Relaxed structures from a DFT study of Ti(OMe)4 adsorbed on bare anatase TiO2(101)

They can include metastable forms and reference structures, such as a clean host or a free molecule. Learned potentials proposed many of the starting structures, and made any amorphous part.

A slab (C4H12O100Ti49), relaxed in r2SCAN+rVV10 with the first 36 atoms held:
165
Lattice="11.3252 0 0 0 10.2475 0 0 0 37" pbc="T T F"
O 3.773 1.525 5
O 7.548 1.525 5
O 11.323 1.525 5
O 1.885 6.649 5
O 5.661 6.649 5
O 9.436 6.649 5
O 1.886 3.627 5.66
O 5.661 3.627 5.66
O 9.436 3.627 5.66
O 3.773 8.751 5.66
O 7.548 8.751 5.66
O 11.323 8.751 5.66
Ti 3.774 3.12 5.878
Ti 7.549 3.12 5.878
Ti 11.324 3.12 5.878
Ti 1.886 8.243 5.878
Ti 5.661 8.243 5.878
Ti 9.436 8.243 5.878
Ti 3.773 0.345 6.408
Ti 7.548 0.345 6.408
Ti 11.323 0.345 6.408
O 3.773 5.083 6.402
O 7.548 5.083 6.402
O 11.323 5.083 6.402
Ti 1.885 5.469 6.408
Ti 5.66 5.469 6.408
Ti 9.435 5.469 6.408
O 1.886 10.207 6.402
O 5.661 10.207 6.402
O 9.436 10.207 6.402
O 3.773 2.171 7.378
O 7.549 2.171 7.378
O 11.324 2.171 7.378
O 1.886 7.295 7.378
O 5.661 7.295 7.378
O 9.436 7.295 7.378
O 1.886 5.047 8.445
O 5.661 5.046 8.446
O 9.435 5.046 8.446
O 0 10.156 8.465
O 3.772 10.157 8.464
O 7.548 10.161 8.452
Ti -0.001 1.651 9.32
Ti 3.773 1.652 9.319
Ti 7.549 1.672 9.321
Ti 1.886 6.803 9.316
Ti 5.66 6.801 9.318
Ti 9.438 6.801 9.317
O 1.886 2.062 9.37
O 5.66 2.065 9.37
O 9.438 2.065 9.37
O -0.001 7.199 9.373
O 3.773 7.199 9.373
O 7.549 7.199 9.369
O -0.001 3.566 9.924
O 3.773 3.566 9.924
O 7.549 3.566 9.93
Ti 1.886 3.943 9.972
Ti 5.655 3.947 9.977
Ti 9.442 3.947 9.977
O 1.886 8.686 9.968
O 5.661 8.689 9.959
O 9.437 8.689 9.96
Ti 3.773 9.07 10.031
Ti 7.549 9.079 9.994
Ti 11.324 9.07 10.033
O 7.549 0.612 10.844
O 1.886 5.736 10.839
O 5.654 5.739 10.839
O 9.443 5.739 10.839
O 0 0.608 10.855
O 3.772 0.608 10.854
O 1.886 3.534 11.932
O 5.656 3.538 11.939
O 9.441 3.538 11.938
O 0 8.647 12.005
O 3.773 8.648 12.004
O 7.549 8.658 11.969
Ti -0.001 0.164 12.825
Ti 3.773 0.166 12.823
Ti 7.549 0.199 12.818
Ti 1.886 5.339 12.78
Ti 5.657 5.336 12.791
Ti 9.441 5.335 12.791
O 7.549 5.73 12.838
O 1.886 0.569 12.869
O 5.659 0.575 12.86
O 9.439 0.574 12.86
O 3.774 5.714 12.873
O 11.324 5.713 12.875
O 0 2.078 13.417
O 3.772 2.078 13.417
O 7.549 2.076 13.415
Ti 1.886 2.47 13.439
Ti 9.445 2.472 13.45
Ti 5.653 2.472 13.45
O 1.886 7.191 13.469
O 5.657 7.194 13.478
O 9.441 7.194 13.477
Ti 7.549 7.603 13.486
Ti 0.001 7.583 13.596
Ti 3.771 7.584 13.591
O 1.888 4.227 14.311
O 5.679 4.231 14.319
O 9.417 4.23 14.319
O -0.001 9.37 14.389
O 3.772 9.372 14.386
O 7.549 9.374 14.361
O 1.886 2.005 15.416
O 5.651 1.998 15.409
O 9.447 1.996 15.408
O 7.552 7.145 15.426
O 0.043 7.126 15.525
O 3.727 7.13 15.52
Ti 1.884 3.836 16.292
Ti 5.65 3.837 16.325
Ti 9.446 3.836 16.324
O 0.016 4.279 16.291
O 3.756 4.278 16.295
O 7.548 4.211 16.357
Ti 0.001 8.932 16.42
Ti 3.77 8.937 16.416
Ti 7.548 8.976 16.397
O 5.661 9.362 16.409
O 9.435 9.358 16.413
O 1.885 9.356 16.459
Ti 1.883 1.077 16.93
Ti 5.649 1.07 16.92
Ti 9.448 1.07 16.92
Ti 7.549 6.185 16.904
O 5.693 5.678 17.109
O 9.404 5.674 17.119
Ti 3.841 6.148 17.127
Ti 11.255 6.144 17.136
O 0.003 0.578 17.168
O 3.767 0.58 17.171
O 7.548 0.574 17.155
O 1.889 5.612 17.412
O 1.882 2.716 17.775
O 5.629 2.691 17.772
O 9.463 2.69 17.769
O 7.546 7.773 17.804
O 3.828 7.837 17.871
O 11.27 7.831 17.875
O 0.004 5.272 18.984
O 3.784 5.304 18.986
Ti 1.894 5.237 19.479
H 9.524 4.58 19.67
H 5.634 4.752 19.682
H 2.486 8.449 19.77
C 4.821 5.432 19.949
H 3.373 2.452 20.027
C 10.288 5.309 19.95
H 9.852 6.312 19.986
H 5.188 6.463 19.963
H 0.772 8.362 20.236
H 1.74 1.854 20.396
C 1.784 8.057 20.51
O 2.009 3.879 20.629
O 1.865 6.648 20.558
C 2.513 2.568 20.694
H 10.686 5.052 20.934
H 4.44 5.171 20.939
H 2.034 8.45 21.499
H 2.816 2.359 21.724

A slab (C4H12O100Ti49), relaxed in r2SCAN+rVV10 with the first 36 atoms held:
165
Lattice="11.3252 0 0 0 10.2475 0 0 0 37" pbc="T T F"
O 3.773 1.525 5
O 7.548 1.525 5
O 11.323 1.525 5
O 1.885 6.649 5
O 5.661 6.649 5
O 9.436 6.649 5
O 1.886 3.627 5.66
O 5.661 3.627 5.66
O 9.436 3.627 5.66
O 3.773 8.751 5.66
O 7.548 8.751 5.66
O 11.323 8.751 5.66
Ti 3.774 3.12 5.878
Ti 7.549 3.12 5.878
Ti 11.324 3.12 5.878
Ti 1.886 8.243 5.878
Ti 5.661 8.243 5.878
Ti 9.436 8.243 5.878
Ti 3.773 0.345 6.408
Ti 7.548 0.345 6.408
Ti 11.323 0.345 6.408
O 3.773 5.083 6.402
O 7.548 5.083 6.402
O 11.323 5.083 6.402
Ti 1.885 5.469 6.408
Ti 5.66 5.469 6.408
Ti 9.435 5.469 6.408
O 1.886 10.207 6.402
O 5.661 10.207 6.402
O 9.436 10.207 6.402
O 3.773 2.171 7.378
O 7.549 2.171 7.378
O 11.324 2.171 7.378
O 1.886 7.295 7.378
O 5.661 7.295 7.378
O 9.436 7.295 7.378
O 3.774 10.169 8.447
O 7.548 10.17 8.447
O 11.324 10.17 8.445
O 1.884 5.033 8.464
O 5.661 5.037 8.452
O 9.437 5.033 8.465
Ti 3.772 1.677 9.317
Ti 7.55 1.677 9.317
Ti 11.324 1.679 9.316
Ti 1.886 6.775 9.32
Ti 5.661 6.795 9.322
Ti 9.437 6.774 9.32
O 1.885 2.075 9.373
O 5.661 2.075 9.369
O 9.437 2.075 9.373
O 3.772 7.189 9.37
O 7.55 7.189 9.37
O 11.324 7.186 9.37
O 1.885 8.689 9.924
O 5.661 8.689 9.93
O 9.437 8.689 9.924
O 3.773 3.565 9.959
O 7.549 3.565 9.96
O 11.324 3.562 9.968
Ti 1.886 3.946 10.031
Ti 9.436 3.946 10.033
Ti 5.661 3.955 9.994
Ti 3.768 9.071 9.977
Ti 7.554 9.071 9.977
Ti 11.323 9.067 9.971
O 3.767 0.615 10.839
O 7.556 0.615 10.839
O 11.324 0.612 10.839
O 5.661 5.735 10.844
O 1.885 5.732 10.854
O 9.438 5.731 10.855
O 3.769 8.662 11.939
O 7.554 8.661 11.939
O 11.324 8.658 11.932
O 1.885 3.523 12.004
O 5.661 3.534 11.969
O 9.437 3.523 12.006
Ti 3.769 0.212 12.791
Ti 7.554 0.211 12.79
Ti 11.324 0.215 12.779
O 5.661 0.606 12.838
Ti 1.885 5.289 12.824
Ti 5.661 5.323 12.818
Ti 9.437 5.287 12.825
O 1.887 0.591 12.874
O 9.436 0.589 12.875
O 3.771 5.698 12.86
O 7.551 5.697 12.86
O 11.324 5.692 12.868
O 1.885 7.201 13.417
O 5.661 7.199 13.416
O 9.438 7.201 13.417
Ti 3.766 7.595 13.45
Ti 7.557 7.595 13.45
Ti 11.323 7.592 13.438
O 3.77 2.07 13.479
O 7.553 2.07 13.478
O 11.324 2.067 13.47
Ti 5.662 2.479 13.487
Ti 1.883 2.46 13.592
Ti 9.439 2.459 13.597
O 0 9.35 14.31
O 3.792 9.354 14.319
O 7.529 9.354 14.319
O 1.885 4.248 14.387
O 5.661 4.25 14.362
O 9.437 4.246 14.389
O 5.665 2.021 15.426
O 3.764 7.121 15.409
O 7.56 7.12 15.408
O 11.324 7.129 15.415
O 1.84 2.006 15.521
O 9.482 2.003 15.526
Ti 3.763 8.961 16.325
Ti 7.559 8.96 16.324
Ti 11.322 8.96 16.289
O 1.869 9.402 16.293
O 9.454 9.404 16.29
Ti 1.883 3.812 16.417
Ti 9.439 3.808 16.421
Ti 5.661 3.852 16.398
O 3.774 4.238 16.411
O 7.548 4.235 16.414
O 5.661 9.335 16.357
O 11.323 4.233 16.459
Ti 5.662 1.061 16.905
Ti 3.761 6.194 16.921
Ti 7.561 6.194 16.92
Ti 11.321 6.201 16.93
O 3.806 0.554 17.108
O 7.518 0.55 17.12
Ti 1.953 1.023 17.128
Ti 9.369 1.02 17.138
O 1.879 5.704 17.172
O 5.661 5.698 17.156
O 9.441 5.702 17.168
O 0.002 0.486 17.412
O 5.659 2.649 17.805
O 3.741 7.815 17.772
O 7.577 7.814 17.769
O 11.319 7.841 17.773
O 1.939 2.712 17.872
O 9.383 2.707 17.876
O 9.442 0.148 18.985
O 1.898 0.174 18.984
Ti 0.008 0.095 19.478
H 7.646 9.692 19.683
H 3.739 9.839 19.678
H 0.601 3.305 19.791
C 2.937 0.284 19.946
C 8.401 0.187 19.952
H 7.954 1.185 19.974
H 3.32 1.309 19.96
H 1.46 7.535 19.996
H 10.208 3.207 20.24
H 11.157 6.955 20.413
C 11.219 2.906 20.524
O 11.306 1.497 20.568
O 0.123 8.978 20.62
C 0.619 7.665 20.684
H 2.553 0.029 20.936
H 8.803 10.196 20.939
H 0.131 3.297 21.516
H 0.946 7.462 21.707

A slab (C4H12O100Ti49), relaxed in r2SCAN+rVV10 with the first 36 atoms held:
165
Lattice="11.3252 0 0 0 10.2475 0 0 0 37" pbc="T T F"
O 3.773 1.525 5
O 7.548 1.525 5
O 11.323 1.525 5
O 1.885 6.649 5
O 5.661 6.649 5
O 9.436 6.649 5
O 1.886 3.627 5.66
O 5.661 3.627 5.66
O 9.436 3.627 5.66
O 3.773 8.751 5.66
O 7.548 8.751 5.66
O 11.323 8.751 5.66
Ti 3.774 3.12 5.878
Ti 7.549 3.12 5.878
Ti 11.324 3.12 5.878
Ti 1.886 8.243 5.878
Ti 5.661 8.243 5.878
Ti 9.436 8.243 5.878
Ti 3.773 0.345 6.408
Ti 7.548 0.345 6.408
Ti 11.323 0.345 6.408
O 3.773 5.083 6.402
O 7.548 5.083 6.402
O 11.323 5.083 6.402
Ti 1.885 5.469 6.408
Ti 5.66 5.469 6.408
Ti 9.435 5.469 6.408
O 1.886 10.207 6.402
O 5.661 10.207 6.402
O 9.436 10.207 6.402
O 3.773 2.171 7.378
O 7.549 2.171 7.378
O 11.324 2.171 7.378
O 1.886 7.295 7.378
O 5.661 7.295 7.378
O 9.436 7.295 7.378
O 1.886 5.047 8.444
O 5.661 5.046 8.446
O 9.435 5.046 8.446
O 0 10.156 8.465
O 3.772 10.156 8.465
O 7.548 10.16 8.453
Ti 3.773 1.65 9.32
Ti 7.549 1.671 9.322
Ti 11.324 1.651 9.32
Ti 1.886 6.804 9.315
Ti 5.66 6.801 9.317
Ti 9.438 6.802 9.317
O 1.886 2.061 9.37
O 5.66 2.064 9.37
O 9.438 2.064 9.37
O 0 7.199 9.373
O 3.773 7.199 9.373
O 7.549 7.199 9.369
O -0.001 3.565 9.922
O 3.773 3.565 9.922
O 7.549 3.565 9.929
Ti 1.886 3.942 9.97
Ti 5.655 3.947 9.976
Ti 9.442 3.947 9.976
O 1.886 8.685 9.97
O 5.661 8.688 9.961
O 9.437 8.689 9.961
Ti 3.773 9.071 10.034
Ti 7.549 9.079 9.995
Ti 11.324 9.071 10.032
O 7.549 0.611 10.844
O 1.886 5.736 10.838
O 5.654 5.738 10.838
O 9.444 5.739 10.838
O 0 0.607 10.855
O 3.772 0.607 10.856
O 1.886 3.532 11.929
O 5.655 3.537 11.937
O 9.443 3.538 11.937
O -0.001 8.646 12.006
O 3.773 8.646 12.008
O 7.549 8.657 11.97
Ti -0.001 0.163 12.827
Ti 3.774 0.161 12.828
Ti 7.549 0.198 12.82
Ti 1.886 5.34 12.775
Ti 5.657 5.335 12.79
Ti 9.441 5.336 12.79
O 7.549 5.731 12.836
O 1.887 0.567 12.87
O 5.659 0.572 12.861
O 9.439 0.573 12.861
O 3.774 5.713 12.875
O 11.324 5.714 12.874
O 0 2.077 13.416
O 3.772 2.077 13.416
O 7.549 2.075 13.413
Ti 1.887 2.467 13.435
Ti 5.653 2.471 13.448
Ti 9.444 2.471 13.448
O 1.887 7.19 13.471
O 5.657 7.193 13.48
O 9.441 7.193 13.481
Ti 7.549 7.602 13.488
Ti 0.002 7.584 13.595
Ti 3.771 7.583 13.598
O 1.885 4.225 14.305
O 5.684 4.229 14.316
O 9.415 4.229 14.317
O 0 9.371 14.391
O 3.774 9.369 14.393
O 7.549 9.373 14.364
O 1.887 2.003 15.416
O 5.651 1.995 15.406
O 9.446 1.996 15.407
O 7.546 7.144 15.427
O 0.047 7.129 15.524
O 3.728 7.126 15.528
Ti 1.888 3.839 16.277
Ti 5.65 3.836 16.322
Ti 9.45 3.837 16.321
O 0.015 4.276 16.282
O 3.758 4.277 16.28
O 7.549 4.212 16.355
Ti 0.005 8.933 16.428
Ti 3.77 8.928 16.43
Ti 7.549 8.974 16.401
O 5.661 9.355 16.419
O 9.438 9.359 16.416
O 1.887 9.359 16.462
Ti 1.889 1.081 16.934
Ti 5.648 1.069 16.919
Ti 9.45 1.069 16.918
Ti 7.549 6.181 16.903
O 5.693 5.673 17.12
O 9.406 5.675 17.111
Ti 3.84 6.144 17.137
Ti 11.259 6.148 17.128
O 0.006 0.582 17.173
O 3.769 0.58 17.168
O 7.55 0.573 17.155
O 1.883 5.606 17.4
O 1.889 2.728 17.776
O 5.635 2.69 17.768
O 9.471 2.69 17.771
O 7.553 7.769 17.806
O 3.826 7.821 17.881
O 11.27 7.825 17.878
O 3.769 5.214 18.971
O 11.316 5.242 18.971
Ti 1.882 5.135 19.451
H 5.621 4.637 19.638
H 9.463 4.65 19.625
C 10.27 5.322 19.927
H 0.33 2.38 19.987
C 4.795 5.28 19.95
H 9.897 6.348 19.983
H 5.139 6.313 20.055
H 1.928 1.735 20.429
O 1.728 3.771 20.588
O 1.918 6.523 20.564
C 1.171 2.483 20.68
H 4.415 4.926 20.912
H 10.638 5.015 20.91
H 0.829 2.314 21.704
C 1.585 6.795 21.898
H 0.65 7.361 21.939
H 2.377 7.397 22.352
H 1.47 5.867 22.468
